Relaxed crystal structures

Ba3Cu6Sn2Sb4 (I4/mmm), relaxed in r2SCAN:
{"group": "I4/mmm", "cell": {"a": 4.612, "c": 33.3}, "sites": [["Ba", "2a", 0, 0, 0], ["Ba", "4e", 0, 0, 0.3354], ["Cu", "8g", 0, 0.5, 0.0839], ["Cu", "4e", 0, 0, 0.2061], ["Sn", "4d", 0, 0.5, 0.25], ["Sb", "4e", 0, 0, 0.4552], ["Sb", "4e", 0, 0, 0.1253]]}

CsLaCu2Sb2 (P-3m1), relaxed in r2SCAN:
{"group": "P-3m1", "cell": {"a": 4.507, "c": 10.101}, "sites": [["La", "1a", 0, 0, 0], ["Cs", "1b", 0, 0, 0.5], ["Sb", "2d", "1/3", "2/3", 0.206], ["Cu", "2d", "2/3", "1/3", 0.196]]}

KLaCu2Sb2 (P-3m1), relaxed in r2SCAN:
{"group": "P-3m1", "cell": {"a": 4.486, "c": 9.351}, "sites": [["La", "1a", 0, 0, 0], ["K", "1b", 0, 0, 0.5], ["Sb", "2d", "1/3", "2/3", 0.2236], ["Cu", "2d", "2/3", "1/3", 0.2147]]}

RbLaCu2Sb2 (P-3m1), relaxed in r2SCAN:
{"group": "P-3m1", "cell": {"a": 4.498, "c": 9.697}, "sites": [["La", "1a", 0, 0, 0], ["Rb", "1b", 0, 0, 0.5], ["Sb", "2d", "1/3", "2/3", 0.2152], ["Cu", "2d", "2/3", "1/3", 0.205]]}

RbYCu2Sb2 (P-3m1), relaxed in r2SCAN:
{"group": "P-3m1", "cell": {"a": 4.43, "c": 9.434}, "sites": [["Y", "1a", 0, 0, 0], ["Rb", "1b", 0, 0, 0.5], ["Sb", "2d", "1/3", "2/3", 0.2078], ["Cu", "2d", "2/3", "1/3", 0.1819]]}
